Relaxed structures from a DFT study of interstitial H in amorphous InGaZnO4 of low density (5.24 g/cm³)

They can include metastable forms and reference structures, such as a clean host or a free molecule. Learned potentials proposed many of the starting structures, and made any amorphous part.

A periodic cell (Ga24HIn24O96Zn24, charge +1), relaxed in HSE06:
169
Lattice="13.1922 0 0 0 13.1922 0 0 0 13.1922" pbc="T T T"
O 3.688 1.81 0.04
O 9.998 6.722 0.224
Ga 8.228 0.717 0.405
O 11.459 2.689 0.353
O 5.952 8.257 0.444
O 12.285 11.711 0.435
O 2.684 12.625 0.515
In 11.574 0.493 0.62
Zn 12.906 4.007 0.729
O 7.228 5.443 0.87
O 0.476 0.837 0.995
Ga 9.865 3.354 1.112
O 12.93 5.969 1.184
O 8.494 2.215 1.427
Zn 7.19 11.146 1.434
O 1.401 9.829 1.51
In 0.977 11.905 1.485
O 5.344 12.108 1.638
Zn 4.415 6.24 1.704
O 3.274 4.611 1.76
O 8.344 12.668 1.758
In 4.096 0.57 1.976
O 2.701 7.328 2.006
In 10.887 6.53 2.066
Zn 1.01 2.166 2.331
O 10.334 4.516 2.439
Zn 5.878 8.59 2.365
In 1.502 5.686 2.457
O 10.951 0.406 2.62
Ga 7.463 5.88 2.599
O 0.415 3.912 2.797
Ga 2.537 8.989 2.771
O 4.246 9.583 2.754
O 2.765 1.849 2.928
O 5.455 1.961 2.92
O 7.196 9.885 2.908
Zn 7.333 2.394 2.968
O 5.782 6.676 2.99
Zn 4.056 3.347 3.08
O 8.93 6.941 3.057
Ga 9.242 13.122 3.334
O 0.2 12.056 3.363
O 7.322 4.282 3.537
O 3.166 12.391 3.471
O 11.902 7.602 3.559
In 4.898 11.27 3.723
Ga 12.291 0.223 3.89
Zn 8.313 8.655 3.963
O 0.38 1.524 4.195
O 8.638 1.423 4.253
Zn 10.075 4.716 4.34
O 1.312 6.326 4.445
O 6.136 12.786 4.417
Zn 11.297 9.115 4.469
O 1.809 9.272 4.459
O 9.183 11.692 4.526
O 4.105 4.436 4.632
In 2.281 0.578 4.72
Zn 5.112 6.056 4.788
Zn 0.855 10.919 4.786
Zn 5.46 1.303 4.941
Ga 12.752 6.615 4.877
In 0.06 3.482 4.96
O 11.884 5.051 4.977
O 7.145 7.96 5.343
O 11.324 0.189 5.39
Ga 7.289 4.151 5.361
O 9.693 8.972 5.416
O 4.268 7.623 5.545
O 12.232 10.413 5.483
O 5.581 10.433 5.593
In 7.349 11.539 5.552
O 3.704 1.682 5.696
In 2.28 7.679 5.723
O 8.945 4.842 5.787
Zn 10.653 11.62 5.821
O 6.77 2.501 5.92
O 1.458 12.311 6.03
Ga 8.278 1.448 6.09
Ga 3.455 3.494 6.068
Ga 5.66 8.684 6.058
O 1.663 3.888 6.21
O 6.364 5.487 6.218
Zn 8.093 6.564 6.266
O 0.034 7.545 6.502
O 12.443 2.759 6.794
O 7.741 13.095 6.878
Zn 12.634 9.396 7.073
In 11.42 1.099 7.222
Ga 9.466 9.004 7.25
O 9.497 2.135 7.355
O 8.138 10.354 7.463
O 4.33 3.885 7.601
O 10.517 12.381 7.745
O 8.846 7.377 7.837
Ga 1.246 12.23 7.811
Zn 0.654 3.468 7.858
O 2.411 7.31 7.876
O 5.656 8.623 7.947
Zn 6.02 4.75 7.971
Ga 0.694 6.736 8.102
O 11.011 9.515 8.111
Zn 8.589 12.229 8.309
O 13.118 0.207 8.481
O 0.422 10.613 8.452
Ga 6.878 9.754 8.735
Ga 9.154 3.28 8.775
O 7.757 4.494 8.82
O 0.137 5.216 8.848
O 2.75 12.581 8.757
In 4.214 7.677 9.126
In 11.684 11.382 9.126
O 1.797 2.808 9.249
H 12.138 8.343 9.163
O 13.023 7.943 9.335
O 6.109 11.291 9.37
In 3.713 3.845 9.527
O 4.975 5.712 9.463
O 10.283 4.595 9.572
In 8.836 6.264 9.567
O 3.192 9.515 9.588
Zn 2.713 1.073 9.696
In 4.107 11.386 9.672
O 4.391 1.924 9.982
Zn 11.813 5.873 9.97
O 7.913 9.162 10.095
In 1.237 9.307 10.137
O 9.513 2.104 10.232
Ga 13.028 0.867 10.252
O 8.704 12.211 10.269
O 12.453 2.573 10.48
O 10.482 7.179 10.539
O 11.546 13.02 10.582
Ga 9.8 0.407 10.842
O 11.23 10.325 10.836
Zn 9.293 10.351 10.845
In 0.846 3.885 10.899
O 5.28 7.94 11.003
O 2.682 4.764 11.071
O 1.401 0.684 11.194
Zn 6.752 12.122 11.161
In 10.82 3.461 11.36
O 7.714 6.385 11.394
O 4.632 12.504 11.361
In 5.723 5.704 11.453
O 12.498 5.12 11.694
In 5.252 1.646 11.783
O 0.821 10.48 11.802
O 1.469 7.846 11.87
O 5.252 3.765 11.967
In 7.139 8.834 12.04
Ga 10.418 8.034 12.171
O 6.974 0.652 12.272
Ga 12.217 10.397 12.376
O 9.13 9.286 12.489
Zn 13.152 6.85 12.624
Ga 4.408 8.028 12.645
O 9.826 0.487 12.677
O 9.376 4.088 12.658
O 6.598 10.829 12.666
O 3.499 9.599 12.764
Ga 1.907 1.141 12.915
O 1.324 3.149 12.948
In 3.363 4.052 12.941
Ga 8.552 5.696 12.915
O 4.247 6.219 12.928
O 12.037 8.589 12.864
Ga 1.693 9.28 12.986
In 4.465 11.402 13.117

A periodic cell (Ga24HIn24O96Zn24, charge +1), relaxed in r2SCAN:
169
Lattice="13.1922 0 0 0 13.1922 0 0 0 13.1922" pbc="T T T"
O 3.669 1.822 0.032
O 11.478 2.691 0.332
O 9.952 6.728 0.294
Ga 8.229 0.711 0.402
O 12.304 11.712 0.423
O 5.952 8.245 0.453
O 2.693 12.618 0.493
In 11.584 0.498 0.599
Zn 12.929 3.968 0.74
O 7.191 5.427 0.872
O 0.494 0.819 1.007
Ga 9.881 3.341 1.086
O 12.899 5.946 1.18
O 8.493 2.223 1.409
Zn 7.197 11.153 1.43
O 1.392 9.816 1.491
In 1.039 11.905 1.572
O 5.368 12.133 1.638
O 3.286 4.607 1.744
Zn 4.437 6.233 1.694
O 8.354 12.669 1.761
In 4.1 0.596 1.943
O 2.718 7.33 1.961
In 10.896 6.509 2.13
Zn 1.035 2.143 2.323
O 10.307 4.492 2.442
In 1.511 5.681 2.42
Zn 5.877 8.598 2.372
O 10.948 0.429 2.607
Ga 7.467 5.898 2.599
O 4.234 9.614 2.655
O 0.424 3.886 2.759
Ga 2.532 8.981 2.757
O 2.787 1.864 2.95
O 5.474 1.986 2.886
O 7.189 9.903 2.905
Zn 7.349 2.413 2.958
O 5.785 6.691 2.989
Zn 4.077 3.364 3.057
O 8.929 6.959 3.079
Ga 9.247 13.138 3.344
O 0.101 11.93 3.393
O 3.074 12.363 3.383
O 7.333 4.297 3.53
O 11.941 7.598 3.597
In 4.857 11.281 3.695
Ga 12.283 0.182 3.876
Zn 8.343 8.707 3.951
O 0.386 1.476 4.165
O 8.638 1.453 4.253
Zn 10.044 4.667 4.341
O 1.342 6.261 4.415
O 1.795 9.259 4.434
O 6.102 12.811 4.375
O 9.175 11.722 4.548
O 4.149 4.419 4.626
Zn 11.403 9.068 4.605
In 2.291 0.552 4.728
Zn 5.094 6.066 4.774
Zn 5.466 1.332 4.908
In 0.077 3.457 4.918
O 11.873 5.01 4.916
Ga 12.785 6.558 4.888
Zn 0.783 10.852 4.874
O 7.179 8.025 5.346
O 11.339 0.128 5.388
Ga 7.265 4.187 5.356
O 4.273 7.678 5.418
O 9.701 9.056 5.393
In 7.315 11.568 5.538
O 5.53 10.46 5.572
O 3.725 1.657 5.703
In 2.28 7.657 5.698
O 12.269 10.309 5.733
O 8.937 4.858 5.799
Zn 10.67 11.552 5.834
O 6.733 2.54 5.906
Ga 5.653 8.707 6.026
O 1.466 12.282 6.032
Ga 8.244 1.488 6.089
Ga 3.483 3.476 6.059
O 1.685 3.851 6.181
O 6.358 5.546 6.21
Zn 8.102 6.597 6.241
O 0.101 7.443 6.496
O 12.45 2.767 6.764
O 7.658 13.15 6.877
In 11.373 1.14 7.179
Ga 9.397 9.086 7.217
O 9.475 2.219 7.315
Zn 12.554 9.13 7.401
O 8.052 10.414 7.435
O 4.371 3.886 7.581
O 10.42 12.492 7.727
Zn 0.686 3.421 7.828
O 2.55 7.173 7.803
O 8.862 7.428 7.8
Ga 1.244 12.183 7.814
O 5.655 8.614 7.917
Zn 6.047 4.78 7.961
Ga 0.828 6.653 8.129
O 10.852 9.694 8.146
Zn 8.521 12.28 8.296
O 13.083 0.173 8.476
O 0.406 10.612 8.508
Ga 9.198 3.389 8.736
Ga 6.844 9.758 8.728
O 7.778 4.576 8.824
O 2.75 12.558 8.753
O 0.199 5.135 8.867
In 11.696 11.501 9.007
In 4.231 7.643 9.112
O 1.826 2.772 9.222
O 13.096 7.881 9.178
O 6.088 11.278 9.416
In 3.753 3.821 9.519
O 10.334 4.731 9.529
O 5.022 5.692 9.461
In 8.866 6.373 9.569
O 3.178 9.462 9.574
Zn 2.708 1.05 9.676
In 4.063 11.344 9.724
O 4.402 1.876 9.945
Zn 11.908 6.153 9.916
O 7.922 9.147 10.066
In 1.205 9.19 10.102
O 9.572 2.172 10.181
Ga 13.019 0.852 10.257
O 8.71 12.247 10.258
H 11.278 9.324 10.361
O 12.461 2.563 10.469
O 10.49 7.361 10.57
O 11.539 12.961 10.615
Ga 9.806 0.474 10.817
In 0.833 3.945 10.806
O 11.263 10.231 10.753
Zn 9.188 10.434 10.847
O 2.689 4.796 11.022
O 5.301 7.932 11.001
O 1.398 0.636 11.181
Zn 6.722 12.127 11.173
In 10.867 3.587 11.303
In 5.759 5.692 11.45
O 7.746 6.447 11.424
O 4.62 12.509 11.387
O 12.466 5.193 11.621
In 5.234 1.611 11.769
O 0.823 10.423 11.767
O 5.24 3.744 11.912
O 1.468 7.783 11.91
In 7.133 8.818 12.031
O 6.984 0.643 12.258
Ga 10.358 8.039 12.282
Ga 12.279 10.365 12.43
O 9.134 9.38 12.483
O 9.383 4.096 12.635
Zn 13.14 6.825 12.634
Ga 4.409 8.006 12.642
O 9.822 0.492 12.656
O 3.504 9.585 12.708
O 6.606 10.823 12.669
Ga 1.894 1.135 12.891
O 1.305 3.156 12.894
In 3.344 4.063 12.903
Ga 8.535 5.678 12.937
O 4.26 6.194 12.919
O 12.015 8.587 12.888
Ga 1.71 9.25 12.977
In 4.462 11.377 13.145

A periodic cell (Ga24HIn24O96Zn24, charge +1), relaxed in HSE06:
169
Lattice="13.1922 0 0 0 13.1922 0 0 0 13.1922" pbc="T T T"
O 3.672 1.81 0.036
O 9.945 6.73 0.284
Ga 8.232 0.722 0.395
O 11.475 2.684 0.363
O 5.956 8.249 0.428
O 12.288 11.717 0.402
O 2.677 12.618 0.514
In 11.573 0.504 0.614
Zn 12.93 3.96 0.758
O 7.208 5.421 0.869
O 0.481 0.818 0.999
Ga 9.883 3.35 1.089
O 12.9 5.94 1.187
O 8.495 2.232 1.398
Zn 7.192 11.166 1.429
O 1.395 9.822 1.483
In 1 11.897 1.53
O 5.351 12.127 1.626
O 3.277 4.611 1.739
Zn 4.417 6.241 1.684
O 8.355 12.682 1.754
In 4.101 0.585 1.965
O 2.699 7.33 1.971
In 10.87 6.511 2.121
Zn 1.042 2.129 2.331
O 10.308 4.501 2.445
In 1.505 5.68 2.425
Zn 5.872 8.599 2.35
O 10.956 0.399 2.615
Ga 7.463 5.897 2.591
O 4.233 9.609 2.681
O 0.44 3.88 2.769
Ga 2.531 8.986 2.755
O 2.791 1.853 2.95
O 5.473 1.977 2.888
Zn 7.348 2.421 2.949
O 7.187 9.896 2.887
O 5.78 6.688 2.972
Zn 4.072 3.36 3.058
O 8.917 6.97 3.052
Ga 9.246 13.132 3.343
O 0.139 11.942 3.379
O 3.135 12.382 3.427
O 7.326 4.302 3.527
O 11.907 7.557 3.612
In 4.88 11.273 3.699
Ga 12.3 0.171 3.875
Zn 8.325 8.698 3.954
O 8.649 1.449 4.249
O 0.398 1.466 4.172
Zn 10.085 4.652 4.358
O 1.343 6.271 4.411
O 1.802 9.253 4.434
O 6.117 12.799 4.378
O 4.152 4.417 4.629
Zn 11.378 9.045 4.604
O 9.169 11.728 4.557
In 2.302 0.544 4.737
Zn 5.105 6.067 4.772
Zn 5.47 1.321 4.908
In 0.1 3.437 4.925
O 11.905 4.981 4.941
Ga 12.79 6.541 4.892
Zn 0.788 10.851 4.872
Ga 7.274 4.187 5.348
O 7.168 8.008 5.349
O 11.365 0.111 5.388
O 4.273 7.67 5.439
O 9.686 9.053 5.408
O 5.558 10.456 5.566
In 7.32 11.582 5.551
O 3.726 1.657 5.697
In 2.284 7.656 5.688
O 12.268 10.291 5.708
O 8.939 4.864 5.782
Zn 10.676 11.544 5.831
O 6.752 2.538 5.892
Ga 5.653 8.706 6.027
O 1.47 12.283 6.037
Ga 8.254 1.488 6.082
Ga 3.49 3.472 6.057
O 1.693 3.841 6.181
O 6.363 5.528 6.214
Zn 8.098 6.593 6.259
O 0.102 7.439 6.49
O 12.469 2.742 6.761
O 7.669 13.157 6.877
In 11.383 1.132 7.162
Ga 9.392 9.082 7.232
O 9.49 2.21 7.31
Zn 12.557 9.142 7.396
O 8.056 10.416 7.445
O 4.365 3.869 7.59
O 10.438 12.497 7.728
Zn 0.683 3.44 7.83
O 2.55 7.191 7.795
O 8.853 7.428 7.822
Ga 1.247 12.197 7.817
O 5.644 8.633 7.918
Zn 6.041 4.767 7.966
Ga 0.83 6.672 8.122
O 10.853 9.708 8.137
Zn 8.538 12.284 8.292
O 13.089 0.181 8.48
O 0.403 10.63 8.512
Ga 9.2 3.369 8.735
Ga 6.831 9.78 8.726
O 7.787 4.558 8.816
O 2.752 12.566 8.754
O 0.214 5.154 8.863
In 11.702 11.507 9.004
In 4.232 7.652 9.1
O 1.813 2.774 9.233
O 13.111 7.901 9.17
O 6.065 11.297 9.398
In 3.724 3.825 9.506
O 10.334 4.715 9.52
O 4.999 5.693 9.462
In 8.868 6.339 9.566
O 3.173 9.464 9.587
Zn 2.721 1.053 9.696
In 4.053 11.344 9.713
Zn 11.911 6.144 9.909
O 4.398 1.911 9.986
In 1.205 9.195 10.104
O 7.891 9.186 10.076
O 9.577 2.171 10.185
Ga 13.023 0.855 10.258
O 8.708 12.262 10.259
H 11.277 9.341 10.35
O 12.464 2.56 10.505
O 10.477 7.336 10.565
O 11.539 12.966 10.598
O 11.255 10.24 10.747
Ga 9.813 0.475 10.819
In 0.835 3.934 10.825
Zn 9.18 10.447 10.849
O 2.693 4.761 11.037
O 5.295 7.933 10.985
O 1.396 0.644 11.189
Zn 6.694 12.146 11.164
In 10.868 3.593 11.293
In 5.738 5.696 11.442
O 7.734 6.409 11.4
O 4.597 12.496 11.377
O 12.475 5.188 11.609
In 5.245 1.655 11.792
O 0.813 10.415 11.765
O 1.454 7.796 11.909
O 5.257 3.764 11.975
In 7.121 8.845 12.023
O 6.971 0.659 12.264
Ga 10.344 8.034 12.267
Ga 12.27 10.359 12.421
O 9.123 9.37 12.47
O 9.414 4.108 12.636
Zn 13.136 6.824 12.644
Ga 4.414 8.017 12.624
O 9.827 0.495 12.657
O 3.507 9.59 12.724
O 6.594 10.836 12.658
Ga 1.897 1.133 12.898
O 1.313 3.153 12.908
In 3.347 4.054 12.914
Ga 8.532 5.674 12.92
O 4.252 6.212 12.906
O 11.995 8.589 12.873
Ga 1.715 9.254 12.972
In 4.448 11.393 13.134

A periodic cell (Ga24HIn24O96Zn24, charge -1), relaxed in r2SCAN:
169
Lattice="13.1922 0 0 0 13.1922 0 0 0 13.1922" pbc="T T T"
Ga 8.188 0.756 0.324
O 11.516 2.731 0.342
O 9.97 6.703 0.37
In 11.638 0.548 0.45
O 12.315 11.759 0.45
O 2.673 12.381 0.509
O 6.029 8.409 0.566
Zn 12.884 4.046 0.849
O 0.593 0.834 0.901
O 7.206 5.476 0.953
Ga 9.904 3.321 1.07
O 12.909 6.017 1.288
O 8.461 2.261 1.366
Zn 7.185 11.173 1.421
O 5.51 12.225 1.417
O 1.373 9.765 1.522
Zn 4.575 6.212 1.716
In 1.003 11.855 1.667
O 8.335 12.731 1.695
O 3.429 4.579 1.767
O 2.831 7.326 1.984
Zn 1.214 2.132 2.194
In 10.94 6.5 2.195
In 1.63 5.666 2.417
O 10.989 0.575 2.482
O 10.337 4.459 2.45
Zn 5.81 8.816 2.502
In 4.368 0.164 2.596
Ga 7.489 5.967 2.669
O 0.589 3.857 2.768
Ga 2.533 8.969 2.752
O 2.905 1.673 2.945
Zn 7.356 2.475 2.915
Zn 4.123 3.242 3.02
O 4.182 9.715 3.025
O 7.297 9.998 3.016
O 5.555 1.911 3.119
O 5.836 6.807 3.053
Ga 9.323 0.07 3.19
O 8.993 6.955 3.162
O 13.082 11.836 3.397
O 7.289 4.333 3.547
O 2.745 12.201 3.545
O 11.946 7.625 3.659
Ga 12.231 0.202 3.817
O 0.355 1.484 4.045
Zn 8.421 8.699 3.981
O 8.643 1.51 4.175
Zn 10.085 4.569 4.342
O 9.191 11.8 4.298
O 1.429 6.318 4.408
O 1.711 9.264 4.413
O 5.412 12.644 4.45
O 4.148 4.361 4.588
Zn 11.49 9.11 4.645
Zn 5.065 6.017 4.746
In 2.164 0.618 4.794
O 11.918 5.033 4.838
In 4.007 10.923 4.771
In 0.074 3.441 4.87
Ga 12.867 6.574 4.882
Zn 0.721 10.895 4.917
In 7.22 11.533 4.913
Zn 5.429 1.304 5.139
O 11.215 0.173 5.29
Ga 7.243 4.098 5.359
O 9.748 9.354 5.363
O 4.349 7.66 5.455
O 7.412 7.952 5.468
In 2.332 7.752 5.728
O 5.801 10.285 5.686
Zn 10.564 11.544 5.748
O 3.626 1.667 5.795
O 8.968 4.652 5.8
O 12.263 10.32 5.856
Ga 8.31 1.41 6.02
O 6.764 2.459 5.986
Ga 3.428 3.512 6.05
Ga 5.829 8.529 6.121
O 1.184 12.441 6.054
O 1.637 3.874 6.17
O 6.39 5.516 6.162
Zn 8.238 6.413 6.267
H 3.137 10.569 6.289
O 0.116 7.466 6.486
O 7.688 12.961 6.495
O 12.441 2.741 6.713
In 11.399 1.074 7.142
Ga 9.343 9.052 7.145
O 9.468 2.123 7.325
O 4.332 3.975 7.543
Zn 12.48 9.173 7.513
O 8.053 10.319 7.536
O 10.451 12.408 7.647
O 9.132 7.303 7.7
Zn 0.634 3.434 7.838
O 2.567 7.186 7.802
Ga 1.166 12.218 7.847
Zn 6.01 4.853 7.944
O 5.693 8.454 7.984
Ga 0.836 6.681 8.099
Zn 8.467 12.22 8.092
O 10.711 9.623 8.287
O 13.056 0.27 8.483
O 0.329 10.678 8.564
Ga 9.207 3.435 8.663
O 7.773 4.619 8.72
O 2.741 12.57 8.687
O 0.198 5.168 8.836
Ga 6.87 9.642 8.772
O 13.068 7.901 9.131
O 1.792 2.804 9.237
In 4.184 7.664 9.204
In 11.596 11.557 9.154
In 3.727 3.831 9.485
O 10.313 4.829 9.453
O 5.034 5.723 9.464
Zn 2.705 1.066 9.649
In 8.764 6.418 9.561
O 3.093 9.45 9.639
O 6.047 11.062 9.557
In 4.021 11.325 9.695
O 4.42 1.9 9.845
Zn 11.859 6.256 9.843
O 7.965 8.74 9.948
O 8.559 12.543 10.001
Zn 9.864 9.301 10.147
Ga 12.998 0.993 10.239
O 9.567 2.331 10.158
In 1.071 9.255 10.154
O 12.501 2.714 10.504
O 10.414 7.384 10.623
O 11.475 13.186 10.589
Ga 9.693 0.585 10.733
O 11.37 10.357 10.809
In 0.835 4.13 10.853
O 2.75 4.894 10.956
O 1.37 0.606 11.122
O 5.346 7.968 11.066
Zn 6.946 12.123 11.08
In 10.858 3.717 11.251
O 4.474 12.578 11.306
O 7.728 6.331 11.448
In 5.734 5.678 11.456
O 12.39 5.373 11.56
In 5.161 1.584 11.721
O 0.851 10.486 11.832
O 5.231 3.733 11.939
O 1.426 7.828 11.915
In 7.21 8.905 12.002
O 6.955 0.68 12.179
Ga 10.415 8.042 12.406
O 9.176 9.335 12.362
Ga 12.236 10.433 12.405
O 9.792 0.618 12.592
O 6.645 10.873 12.581
O 9.403 4.121 12.652
Zn 13.129 6.869 12.701
Ga 4.521 8.056 12.742
Ga 2.045 0.721 12.832
O 3.546 9.583 12.831
In 3.312 4.069 12.883
O 3.48 1.861 12.977
O 1.231 3.692 12.951
Ga 8.531 5.684 12.982
O 4.328 6.239 12.965
O 12.042 8.638 12.989
Ga 1.732 9.293 12.981
In 4.514 11.434 13.04

A periodic cell (Ga24HIn24O96Zn24, charge -1), relaxed in HSE06:
169
Lattice="13.1922 0 0 0 13.1922 0 0 0 13.1922" pbc="T T T"
Ga 8.191 0.779 0.324
O 10.033 6.607 0.319
O 11.526 2.723 0.384
O 12.272 11.763 0.4
In 11.62 0.56 0.462
O 2.605 12.348 0.452
O 5.962 8.446 0.562
O 0.576 0.834 0.889
Zn 12.902 4.041 0.864
O 7.222 5.494 0.93
Ga 9.918 3.329 1.079
O 12.919 6.016 1.296
O 8.479 2.269 1.376
Zn 7.175 11.191 1.425
O 5.455 12.19 1.448
O 1.364 9.767 1.492
In 0.927 11.837 1.57
Zn 4.557 6.234 1.695
O 8.32 12.755 1.698
O 3.428 4.583 1.759
O 2.808 7.326 1.978
Zn 1.236 2.103 2.208
In 10.93 6.495 2.175
In 1.634 5.663 2.423
O 10.999 0.539 2.49
O 10.348 4.466 2.46
Zn 5.792 8.827 2.501
Ga 7.489 5.971 2.646
In 4.42 0.165 2.67
Ga 2.508 8.969 2.74
O 0.618 3.844 2.773
O 2.929 1.654 2.948
Zn 7.375 2.482 2.928
Zn 4.124 3.242 3.023
O 5.837 6.801 3.038
O 7.279 10.007 3.025
O 5.573 1.918 3.147
O 8.984 6.975 3.113
O 4.156 9.684 3.062
Ga 9.325 0.063 3.19
O 13.147 11.866 3.364
O 7.305 4.346 3.543
O 2.831 12.211 3.624
O 11.926 7.583 3.663
Ga 12.258 0.198 3.812
Zn 8.407 8.695 3.966
O 0.382 1.475 4.059
O 8.672 1.508 4.18
O 9.189 11.806 4.309
Zn 10.142 4.571 4.363
O 1.452 6.327 4.408
O 1.669 9.232 4.389
O 5.459 12.653 4.494
O 4.156 4.362 4.593
Zn 11.484 9.093 4.62
Zn 5.084 6.019 4.745
In 2.185 0.609 4.811
In 4.039 10.908 4.79
In 0.108 3.427 4.872
O 11.967 5.014 4.863
Ga 12.893 6.567 4.875
Zn 0.745 10.899 4.896
In 7.233 11.543 4.936
Zn 5.448 1.317 5.18
O 11.258 0.15 5.291
Ga 7.274 4.111 5.351
O 9.749 9.342 5.35
O 4.375 7.649 5.495
O 7.438 7.971 5.504
In 2.358 7.776 5.717
O 5.825 10.289 5.7
Zn 10.58 11.537 5.748
O 3.631 1.674 5.798
O 8.988 4.679 5.789
O 12.272 10.316 5.808
Ga 8.335 1.413 6.019
O 6.805 2.475 5.987
Ga 3.438 3.517 6.049
Ga 5.847 8.537 6.146
O 1.228 12.417 6.066
O 1.651 3.873 6.168
O 6.405 5.506 6.167
Zn 8.235 6.413 6.302
H 3.142 10.421 6.262
O 0.121 7.469 6.477
O 7.709 12.973 6.502
O 12.465 2.714 6.699
In 11.422 1.059 7.129
Ga 9.316 9.044 7.115
O 9.505 2.121 7.312
Zn 12.498 9.186 7.474
O 4.332 3.962 7.551
O 8.068 10.32 7.573
O 10.466 12.405 7.651
Zn 0.634 3.45 7.832
O 2.564 7.22 7.795
O 9.076 7.325 7.759
Zn 6.011 4.836 7.947
Ga 1.163 12.217 7.857
O 5.724 8.467 8.009
Ga 0.84 6.693 8.081
Zn 8.472 12.234 8.104
O 10.724 9.607 8.229
O 13.063 0.276 8.475
O 0.309 10.683 8.576
Ga 9.222 3.414 8.656
O 7.792 4.59 8.696
O 2.737 12.56 8.697
O 0.213 5.183 8.824
Ga 6.881 9.664 8.814
O 13.072 7.904 9.125
O 1.785 2.806 9.237
In 4.203 7.671 9.188
In 11.588 11.551 9.158
O 10.325 4.822 9.443
In 3.706 3.831 9.475
O 5.025 5.725 9.463
O 6.027 11.093 9.535
In 8.771 6.353 9.572
O 3.103 9.451 9.635
Zn 2.71 1.068 9.652
In 4.016 11.328 9.703
Zn 11.868 6.271 9.846
O 4.415 1.923 9.868
O 7.969 8.84 10.043
Zn 9.89 9.233 10.023
O 8.517 12.602 10.003
In 1.097 9.23 10.136
Ga 12.993 0.999 10.226
O 9.583 2.336 10.153
O 12.504 2.715 10.526
O 11.468 0.002 10.556
O 10.379 7.386 10.636
Ga 9.693 0.591 10.733
O 11.209 10.407 10.823
In 0.835 4.129 10.853
O 2.748 4.874 10.951
O 1.357 0.611 11.11
O 5.35 7.971 11.056
Zn 6.897 12.168 11.076
In 10.863 3.725 11.239
O 4.474 12.578 11.307
O 7.725 6.245 11.408
O 12.393 5.371 11.538
In 5.714 5.685 11.454
In 5.152 1.621 11.738
O 0.778 10.46 11.787
O 1.407 7.834 11.903
O 5.223 3.751 11.978
In 7.187 8.966 12.051
O 6.927 0.715 12.212
Ga 10.349 8.046 12.427
Ga 12.169 10.419 12.366
O 9.792 0.624 12.591
O 9.413 4.081 12.642
O 6.609 10.918 12.585
Zn 13.104 6.873 12.703
Ga 4.491 8.076 12.707
O 9.08 9.257 12.668
Ga 2.029 0.721 12.817
O 3.516 9.606 12.776
O 1.231 3.709 12.939
In 3.301 4.072 12.883
O 4.311 6.262 12.943
O 12.001 8.636 12.948
Ga 1.706 9.308 12.948
O 3.457 1.861 12.961
Ga 8.543 5.651 12.953
In 4.481 11.452 13.046
